Relaxed structures from a DFT study of these cases:
- Ag in place of one Co atom in the top plane of the ferromagnetic Co(0001) surface
- Ag in place of one Co atom 1.9 Å below the ferromagnetic Co(0001) surface
- Ag in place of one Co atom 4.0 Å below the ferromagnetic Co(0001) surface

They can include metastable forms, forms that only their symmetry keeps from distorting, and reference structures, such as a clean host or a free molecule. Many lattices were held, and may come from another functional. Learned potentials proposed many of the starting structures, and made any amorphous part.

A slab (54 Co atoms, net moment 85.1 μB), relaxed in rev-vdW-DF2 with the first 18 atoms held:
54
Lattice="7.4199 0 0 -3.7099 6.4258 0 0 0 23.5" pbc="T T F"
Co 0 1.428 5.5
Co 2.473 1.428 5.5
Co 4.947 1.428 5.5
Co -1.237 3.57 5.5
Co 1.237 3.57 5.5
Co 3.71 3.57 5.5
Co -2.473 5.712 5.5
Co 0 5.712 5.5
Co 2.473 5.712 5.5
Co 1.237 0.714 7.497
Co 3.71 0.714 7.497
Co 6.183 0.714 7.497
Co 0 2.856 7.497
Co 2.473 2.856 7.497
Co 4.947 2.856 7.497
Co -1.237 4.998 7.497
Co 1.237 4.998 7.497
Co 3.71 4.998 7.497
Co 0 1.428 9.515
Co 2.473 1.428 9.515
Co 4.947 1.428 9.515
Co -1.237 3.57 9.515
Co 1.237 3.57 9.515
Co 3.71 3.57 9.515
Co -2.473 5.712 9.515
Co 0 5.712 9.515
Co 2.473 5.712 9.515
Co 1.237 0.714 11.49
Co 3.71 0.714 11.49
Co 6.183 0.714 11.49
Co 0 2.856 11.49
Co 2.473 2.856 11.49
Co 4.947 2.856 11.49
Co -1.237 4.998 11.49
Co 1.237 4.998 11.49
Co 3.71 4.998 11.49
Co 0 1.428 13.514
Co 2.473 1.428 13.514
Co 4.947 1.428 13.514
Co -1.237 3.57 13.514
Co 1.237 3.57 13.514
Co 3.71 3.57 13.514
Co -2.473 5.712 13.514
Co 0 5.712 13.514
Co 2.473 5.712 13.514
Co 1.237 0.714 15.457
Co 3.71 0.714 15.457
Co 6.183 0.714 15.457
Co 0 2.856 15.457
Co 2.473 2.856 15.457
Co 4.947 2.856 15.457
Co -1.237 4.998 15.457
Co 1.237 4.998 15.457
Co 3.71 4.998 15.457

A slab (1 Ag and 53 Co atoms, net moment 83.1 μB), relaxed in rev-vdW-DF2 with the first 18 atoms held:
54
Lattice="7.4199 0 0 -3.7099 6.4258 0 0 0 23.5" pbc="T T F"
Co 0 1.428 5.5
Co 2.473 1.428 5.5
Co 4.947 1.428 5.5
Co -1.237 3.57 5.5
Co 1.237 3.57 5.5
Co 3.71 3.57 5.5
Co -2.473 5.712 5.5
Co 0 5.712 5.5
Co 2.473 5.712 5.5
Co 1.237 0.714 7.497
Co 3.71 0.714 7.497
Co 6.183 0.714 7.497
Co 0 2.856 7.497
Co 2.473 2.856 7.497
Co 4.947 2.856 7.497
Co -1.237 4.998 7.497
Co 1.237 4.998 7.497
Co 3.71 4.998 7.497
Co 0.003 1.43 9.515
Co 2.473 1.426 9.51
Co 4.943 1.43 9.515
Co -1.237 3.57 9.513
Co 1.235 3.571 9.51
Co 3.712 3.571 9.51
Co -2.473 5.712 9.513
Co 0 5.712 9.513
Co 2.473 5.708 9.515
Co 1.235 0.708 11.498
Co 3.711 0.708 11.498
Co 6.183 0.714 11.476
Co -0.006 2.858 11.498
Co 2.473 2.856 11.478
Co 4.952 2.858 11.498
Co -1.237 4.998 11.486
Co 1.232 5.002 11.498
Co 3.714 5.002 11.498
Co -0.004 1.426 13.491
Co 2.473 1.428 13.496
Co 4.95 1.426 13.491
Co -1.237 3.582 13.529
Co 1.236 3.57 13.496
Co 3.71 3.57 13.496
Co -2.463 5.706 13.529
Co -0.011 5.706 13.529
Co 2.473 5.716 13.491
Co 6.183 0.714 15.441
Co 1.211 0.754 15.445
Co 3.734 0.754 15.445
Co 0.021 2.815 15.445
Co 4.924 2.815 15.445
Co 2.473 2.856 15.427
Co 1.283 5 15.445
Co 3.663 5 15.445
Ag -1.238 4.998 16.037

A slab (1 Ag and 53 Co atoms, net moment 83.3 μB), relaxed in rev-vdW-DF2 with the first 18 atoms held:
54
Lattice="7.4199 0 0 -3.7099 6.4258 0 0 0 23.5" pbc="T T F"
Co 0 1.428 5.5
Co 2.473 1.428 5.5
Co 4.947 1.428 5.5
Co -1.237 3.57 5.5
Co 1.237 3.57 5.5
Co 3.71 3.57 5.5
Co -2.473 5.712 5.5
Co 0 5.712 5.5
Co 2.473 5.712 5.5
Co 1.237 0.714 7.497
Co 3.71 0.714 7.497
Co 6.183 0.714 7.497
Co 0 2.856 7.497
Co 2.473 2.856 7.497
Co 4.947 2.856 7.497
Co -1.237 4.998 7.497
Co 1.237 4.998 7.497
Co 3.71 4.998 7.497
Co 0 1.428 9.499
Co 2.478 1.431 9.517
Co 4.942 1.431 9.517
Co -1.241 3.573 9.516
Co 1.241 3.573 9.516
Co 3.71 3.57 9.53
Co -2.473 5.707 9.516
Co 0 5.712 9.515
Co 2.473 5.707 9.516
Co 1.265 0.698 11.449
Co 6.155 0.698 11.449
Co 0 2.889 11.449
Co 3.71 0.712 11.501
Co 2.472 2.856 11.517
Co 4.948 2.856 11.517
Co -1.234 5 11.501
Co 1.234 5 11.501
Co 3.71 5 11.517
Ag 0 1.429 13.53
Co 3.71 3.571 13.534
Co 2.53 1.417 13.555
Co 4.89 1.417 13.555
Co -1.255 3.626 13.555
Co 1.255 3.626 13.555
Co -2.435 5.67 13.555
Co 0 5.713 13.556
Co 2.435 5.67 13.555
Co 3.71 0.706 15.536
Co 2.476 2.858 15.49
Co 4.944 2.858 15.49
Co -1.229 5.003 15.535
Co 1.229 5.003 15.535
Co 3.71 4.996 15.489
Co 1.288 0.685 15.591
Co 6.132 0.685 15.591
Co 0 2.916 15.591

A slab (1 Ag and 53 Co atoms, net moment 83.3 μB), relaxed in rev-vdW-DF2 with the first 18 atoms held:
54
Lattice="7.4199 0 0 -3.7099 6.4258 0 0 0 23.5" pbc="T T F"
Co 0 1.428 5.5
Co 2.473 1.428 5.5
Co 4.947 1.428 5.5
Co -1.237 3.57 5.5
Co 1.237 3.57 5.5
Co 3.71 3.57 5.5
Co -2.473 5.712 5.5
Co 0 5.712 5.5
Co 2.473 5.712 5.5
Co 1.237 0.714 7.497
Co 3.71 0.714 7.497
Co 6.183 0.714 7.497
Co 0 2.856 7.497
Co 2.473 2.856 7.497
Co 4.947 2.856 7.497
Co -1.237 4.998 7.497
Co 1.237 4.998 7.497
Co 3.71 4.998 7.497
Co -0.001 1.428 9.519
Co 2.473 1.43 9.535
Co 4.947 1.428 9.519
Co -1.237 3.536 9.47
Co 1.238 3.569 9.535
Co 3.708 3.569 9.535
Co -2.503 5.729 9.47
Co 0.03 5.729 9.47
Co 2.473 5.713 9.519
Co 6.183 0.714 11.522
Co 1.199 0.757 11.522
Co 3.747 0.757 11.522
Co 0.018 2.803 11.522
Co 4.927 2.803 11.522
Co 2.473 2.856 11.523
Co 1.292 5.009 11.522
Co 3.654 5.009 11.522
Ag -1.238 4.998 11.552
Co -0.003 1.427 13.58
Co 2.473 1.424 13.558
Co 4.949 1.427 13.58
Co -1.237 3.534 13.635
Co 1.232 3.572 13.557
Co 3.714 3.572 13.558
Co -2.505 5.73 13.635
Co 0.031 5.73 13.635
Co 2.473 5.715 13.58
Co 1.238 0.722 15.531
Co 3.708 0.722 15.531
Co 6.183 0.714 15.531
Co 0.007 2.853 15.531
Co 2.473 2.856 15.493
Co 4.939 2.853 15.531
Co 1.243 4.993 15.531
Co 3.703 4.993 15.531
Co -1.237 4.998 15.553
